Relaxed structures from a DFT study of the gas-phase ligand exchange Ni(CH2CHCH2)2 + Zn(C2H5)2 → Ni(CH2CHCH2)(C2H5) + Zn(CH2CHCH2)(C2H5)

They can include metastable forms and fragments. Learned potentials proposed many of the starting structures.

The reactants' complex (10 C, 20 H, 1 Ni and 1 Zn atoms, singlet), relaxed in ωB97X-D3(BJ):
32
pbc="F F F"
Ni -0.688 0.22 1.205
C -1.825 0.068 -0.463
H -1.528 -0.051 -1.511
H -2.52 -0.705 -0.112
C -1.87 1.368 0.092
H -1.357 2.174 -0.445
C -2.18 1.55 1.451
H -2.025 2.528 1.912
H -2.927 0.91 1.933
C -0.236 0.167 3.167
H -1.094 -0.41 3.53
H 0.013 1.061 3.743
C 0.758 -0.459 2.396
H 1.728 0.039 2.291
C 0.418 -1.455 1.45
H 1.205 -1.871 0.814
H -0.401 -2.155 1.656
Zn 0.773 -0.417 -1.098
C 1.506 1.428 -1.087
H 0.777 2.053 -1.64
H 2.403 1.422 -1.733
C 1.851 2.116 0.24
H 2.23 3.145 0.101
H 0.978 2.186 0.912
H 2.631 1.566 0.794
C 0.467 -2.211 -1.884
H 1.383 -2.823 -1.78
H -0.302 -2.734 -1.287
C 0.044 -2.188 -3.361
H -0.134 -3.197 -3.776
H 0.809 -1.711 -3.998
H -0.89 -1.617 -3.513
